Relaxed point defects in BiIn2GaS6 (P21/m)

Each is one defect in a periodic cell, named by the atoms that it adds and removes. Nearby atoms may have rearranged, and its site needn't be the most stable one. Unless it was free, the lattice is the bulk crystal's, which may come from another functional.

One interstitial Co atom (Bi6CoGa6In12S36, charge +3, atomic moments summing to 2.1 μB), loosely relaxed in r2SCAN+rVV10:
61
Lattice="11.1858 0 -0.0145 0 11.3996 0 -5.5265 0 10.9693" pbc="T T T"
S 6.745 0.965 0.808
S 6.775 4.761 0.812
S 6.625 8.57 0.792
Co 10.581 8.133 0.919
Ga 3.153 2.849 0.968
Ga 3.067 6.613 0.984
Ga 3.04 10.495 0.968
S 1.743 8.519 1.261
S 1.828 0.996 1.386
S 1.845 4.716 1.383
S 9.895 10.124 2.174
In 7.317 10.417 2.343
In 7.266 2.849 2.427
S 9.855 2.822 2.426
S 9.773 6.616 2.418
In 7.142 6.668 2.421
S 4.46 10.425 2.813
S 4.533 2.847 2.854
S 4.461 6.692 2.855
In 3.042 4.729 3.849
In 3.035 0.947 3.873
In 3.104 8.592 3.98
S 7.447 0.839 4.237
Bi -1.049 0.988 4.324
S 7.423 4.742 4.306
S 7.367 8.518 4.313
Bi -1.051 4.631 4.356
Bi -1.132 8.516 4.355
S 1.405 6.685 4.598
S 1.45 10.441 4.747
S 1.433 2.87 4.775
S 4.225 0.993 6.199
S 4.206 4.821 6.189
S 4.204 8.53 6.3
S -1.696 2.759 6.447
Bi 6.769 2.829 6.575
S -1.701 6.596 6.63
Bi 6.777 6.635 6.642
S -1.712 10.415 6.584
Bi 6.801 10.44 6.645
In 2.477 6.695 6.872
In 2.666 2.927 7.1
In 2.623 10.512 7.072
S 1.117 1.022 8.05
S 1.124 8.563 8.059
S 1.256 4.893 8.182
In -1.541 0.929 8.503
S -4.113 0.955 8.471
S -4.143 4.682 8.468
S -4.159 8.527 8.522
In -1.592 8.54 8.508
In -1.582 4.801 8.56
S 3.737 10.528 9.548
S 3.831 2.923 9.559
Ga 2.504 1.05 9.941
S 3.974 6.923 9.986
Ga 2.444 8.648 9.95
S -1.074 2.862 10.077
Ga 2.69 4.883 10.056
S -1.129 10.44 10.134
S -1.101 6.674 10.162

One interstitial Co atom (Bi6CoGa6In12S36, charge +1, atomic moments summing to 1.9 μB), loosely relaxed in r2SCAN+rVV10:
61
Lattice="11.1858 0 -0.0145 0 11.3996 0 -5.5265 0 10.9693" pbc="T T T"
S 6.747 0.963 0.813
S 6.775 4.761 0.815
S 6.657 8.568 0.812
Co 10.682 8.131 0.877
Ga 3.158 2.849 0.972
Ga 3.114 6.62 0.965
Ga 3.088 10.48 0.962
S 1.801 8.523 1.331
S 1.857 0.975 1.401
S 1.87 4.731 1.386
S 9.86 10.238 2.264
S 9.865 2.832 2.363
In 7.268 2.854 2.42
In 7.188 6.669 2.427
S 9.788 6.666 2.424
In 7.278 10.427 2.382
S 4.491 10.44 2.835
S 4.55 2.847 2.862
S 4.498 6.674 2.853
In 3.046 0.954 3.893
In 3.05 4.732 3.859
In 3.061 8.581 3.918
Bi -1.055 0.889 4.152
S 7.457 0.888 4.263
Bi -1.077 4.666 4.285
S 7.426 4.742 4.311
S 7.364 8.549 4.341
Bi -1.133 8.497 4.355
S 1.401 6.668 4.613
S 1.444 10.448 4.738
S 1.453 2.87 4.753
S 4.222 0.976 6.209
S 4.202 4.818 6.2
S 4.183 8.539 6.251
S -1.697 2.828 6.554
Bi 6.8 2.836 6.643
S -1.735 6.624 6.607
S -1.732 10.429 6.594
Bi 6.748 6.648 6.659
Bi 6.779 10.463 6.668
In 2.49 6.689 6.899
In 2.658 2.909 7.087
In 2.619 10.495 7.071
S 1.118 1.003 8.056
S 1.125 8.559 8.084
S 1.224 4.857 8.15
In -1.583 0.941 8.487
S -4.167 0.965 8.529
S -4.187 4.718 8.506
In -1.604 4.75 8.503
In -1.623 8.541 8.509
S -4.201 8.553 8.533
S 3.814 2.901 9.546
S 3.75 10.505 9.549
Ga 2.5 1.024 9.945
S 3.957 6.844 9.903
Ga 2.662 4.868 10.034
Ga 2.48 8.611 9.975
S -1.085 2.851 10.092
S -1.109 6.643 10.115
S -1.121 10.447 10.112

One interstitial Co atom (Bi6CoGa6In12S36, charge -1), relaxed in r2SCAN+rVV10:
61
Lattice="11.1858 0 -0.0145 0 11.3996 0 -5.5265 0 10.9693" pbc="T T T"
S 6.778 0.942 0.831
S 6.762 4.751 0.828
S 6.782 8.562 0.832
Ga 3.21 2.852 1.014
Ga 3.207 6.651 1.011
Ga 3.188 10.45 1.014
S 1.923 0.962 1.406
S 1.94 4.752 1.42
S 1.923 8.541 1.41
In 7.302 2.847 2.434
S 9.87 2.852 2.379
In 7.295 6.655 2.437
S 9.86 6.662 2.388
S -1.196 10.455 2.38
In 7.329 10.452 2.401
S 4.584 2.849 2.9
S 4.583 6.648 2.898
S 4.56 10.45 2.889
In 3.057 0.951 3.868
In 3.071 4.75 3.893
In 3.056 8.55 3.869
Bi -1.114 4.758 4.237
Bi -1.077 0.928 4.303
S 7.405 4.75 4.329
Bi -1.089 8.59 4.316
S 7.394 1.122 4.461
S 7.356 8.378 4.46
S 1.462 2.862 4.714
S 1.464 6.64 4.715
S 1.454 10.45 4.71
Co 8.031 10.442 4.857
S 4.169 0.964 6.213
S 4.205 4.749 6.231
S 4.169 8.542 6.216
S -1.721 10.455 6.625
S -1.734 2.882 6.661
Bi 6.78 2.86 6.727
S -1.737 6.626 6.654
Bi 6.778 6.645 6.718
Bi 6.383 10.451 6.824
In 2.587 2.865 7.045
In 2.589 6.636 7.045
In 2.533 10.452 7.035
S 1.086 0.964 8.059
S 1.092 4.752 8.058
S 1.088 8.539 8.06
In -1.644 0.932 8.485
In -1.641 8.573 8.481
S -4.201 0.993 8.594
S -4.166 4.749 8.641
In -1.621 4.75 8.558
S -4.2 8.509 8.588
S 3.747 2.852 9.521
S 3.747 6.644 9.525
S 3.739 10.451 9.499
Ga 2.48 0.955 9.924
Ga 2.477 4.749 9.934
Ga 2.483 8.544 9.925
S -1.073 2.823 10.128
S -1.076 6.678 10.123
S -1.096 10.45 10.119

One interstitial Co atom (Bi6CoGa6In12S36, atomic moments summing to 1 μB), loosely relaxed in r2SCAN+rVV10:
61
Lattice="11.1858 0 -0.0145 0 11.3996 0 -5.5265 0 10.9693" pbc="T T T"
S 6.782 0.984 0.799
S 6.768 4.709 0.809
S 6.778 8.546 0.78
Ga 3.289 2.847 1.031
Ga 3.316 6.672 1.035
Ga 3.305 10.428 1.024
S 1.926 8.548 1.258
S 2.038 0.93 1.433
S 2.045 4.768 1.433
S 9.878 2.849 2.402
In 7.275 6.616 2.372
In 7.297 10.481 2.359
In 7.306 2.846 2.46
S 9.841 6.67 2.452
S 9.859 10.421 2.452
S 4.648 2.839 2.921
S 4.677 10.38 2.919
S 4.664 6.722 2.954
In 2.414 8.541 3.762
In 3.133 0.923 3.891
In 3.134 4.761 3.892
Co 4.814 8.574 4.235
S 7.183 8.556 4.234
Bi -1.1 0.954 4.291
Bi -1.108 4.738 4.292
S 7.419 0.954 4.352
S 7.413 4.74 4.357
Bi -1.253 8.539 4.363
S 1.518 2.844 4.693
S 1.349 6.527 4.768
S 1.36 10.559 4.772
S 4.237 0.924 6.227
S 4.23 4.752 6.229
S 4.277 8.503 6.357
S -1.739 2.85 6.638
S -1.772 6.649 6.62
S -1.764 10.452 6.618
Bi 6.776 2.853 6.678
Bi 6.725 6.654 6.751
Bi 6.751 10.459 6.758
In 2.607 2.835 7.023
In 2.634 10.443 7.049
In 2.607 6.619 7.058
S 1.102 0.938 8.024
S 1.094 4.73 8.03
S 1.108 8.542 8.003
In -1.598 0.948 8.522
In -1.612 4.752 8.526
In -1.568 8.544 8.509
S -4.179 0.963 8.583
S -4.189 4.742 8.58
S -4.13 8.55 8.605
S 3.762 2.841 9.485
S 3.744 6.625 9.525
S 3.754 10.444 9.515
Ga 2.49 0.952 9.903
Ga 2.48 4.723 9.913
Ga 2.485 8.537 9.898
S -1.048 2.848 10.107
S -1.013 6.643 10.109
S -1.019 10.45 10.104

One interstitial Co atom (Bi6CoGa6In12S36, charge +2, atomic moments summing to 2.8 μB), loosely relaxed in r2SCAN+rVV10:
61
Lattice="11.1858 0 -0.0145 0 11.3996 0 -5.5265 0 10.9693" pbc="T T T"
S 6.763 0.932 0.824
S 6.761 4.769 0.824
Ga 2.931 6.55 0.922
S 7.023 8.55 0.871
Ga 2.931 10.552 0.921
Ga 3.17 2.851 0.978
Co 4.73 8.551 1.08
S 1.808 4.68 1.449
S 1.84 8.552 1.426
S 1.809 1.022 1.454
S 9.865 2.849 2.39
In 7.284 2.85 2.414
S 9.917 6.641 2.4
S 9.917 10.455 2.4
In 7.365 6.577 2.5
In 7.365 10.523 2.5
S 4.564 6.779 2.704
S 4.568 10.316 2.701
S 4.538 2.852 2.864
In 3.007 0.997 3.907
In 3.007 4.705 3.907
In 3.011 8.548 3.939
Bi -1.088 0.965 4.26
S 7.406 0.975 4.339
Bi -1.088 4.731 4.261
S 7.406 4.725 4.339
Bi -1.085 8.548 4.256
S 7.418 8.548 4.316
S 1.47 6.626 4.707
S 1.473 10.469 4.707
S 1.407 2.849 4.772
S 4.222 0.942 6.173
S 4.222 4.761 6.175
S 4.215 8.551 6.199
S -1.75 2.849 6.593
S -1.753 6.637 6.616
S -1.755 10.459 6.615
Bi 6.744 6.641 6.699
Bi 6.742 10.461 6.697
Bi 6.774 2.85 6.759
In 2.615 6.642 7.038
In 2.616 10.456 7.038
In 2.616 2.85 7.059
S 1.063 8.548 8.035
S 1.092 0.933 8.055
S 1.09 4.764 8.056
In -1.661 8.549 8.409
In -1.548 0.964 8.451
In -1.546 4.736 8.456
S -4.225 8.551 8.548
S -4.138 0.922 8.591
S -4.135 4.778 8.592
S 3.748 2.849 9.496
S 3.772 6.637 9.48
S 3.771 10.457 9.481
Ga 2.527 8.547 9.824
Ga 2.49 0.944 9.932
Ga 2.489 4.753 9.932
S -1.084 2.848 10.116
S -1.155 6.744 10.187
S -1.158 10.355 10.184

One interstitial Co atom (Bi6CoGa6In12S36, charge +4, atomic moments summing to 0.9 μB), loosely relaxed in r2SCAN+rVV10:
61
Lattice="11.1858 0 -0.0145 0 11.3996 0 -5.5265 0 10.9693" pbc="T T T"
Co 9.383 8.574 0.825
S 6.744 0.984 0.863
Ga 3.211 2.849 0.93
S 6.737 4.728 0.859
S 7.166 8.558 0.868
Ga 3.13 6.646 0.971
Ga 3.129 10.452 0.969
S 1.913 0.974 1.352
S 1.913 4.725 1.35
S 1.859 8.55 1.351
S 9.728 6.921 2.198
S 9.707 10.221 2.223
In 7.316 2.859 2.477
S 9.914 2.857 2.469
In 7.09 6.549 2.569
In 7.079 10.557 2.579
S 4.561 2.849 2.858
S 4.508 6.674 2.882
S 4.508 10.422 2.882
In 3.038 0.994 3.808
In 3.036 4.702 3.808
In 2.978 8.547 3.82
S 7.318 8.541 4.344
S 7.433 0.965 4.383
Bi -1.053 1.085 4.442
S 7.443 4.746 4.383
Bi -1.204 8.553 4.37
Bi -1.043 4.598 4.464
S 1.337 6.623 4.533
S 1.346 10.472 4.537
S 1.4 2.849 4.827
S 4.183 0.925 6.175
S 4.174 4.781 6.181
S 4.055 8.549 6.237
S -1.673 2.839 6.501
S -1.76 6.669 6.628
S -1.754 10.435 6.622
Bi 6.74 2.853 6.678
Bi 6.721 6.629 6.701
Bi 6.726 10.473 6.696
In 2.441 6.616 6.783
In 2.451 10.484 6.784
In 2.698 2.848 7.15
S 0.978 8.548 7.858
S 1.242 0.859 8.149
S 1.235 4.834 8.148
S -4.072 0.976 8.528
S -4.068 4.721 8.533
In -1.494 0.843 8.617
In -1.493 4.849 8.617
In -1.711 8.545 8.585
S -4.245 8.554 8.56
S 3.821 2.849 9.599
Ga 2.305 8.547 9.617
S 3.838 6.862 9.932
S 3.842 10.232 9.936
Ga 2.612 0.895 10.08
S -0.993 2.845 10.052
Ga 2.609 4.806 10.078
S -0.983 6.733 10.196
S -0.982 10.358 10.193
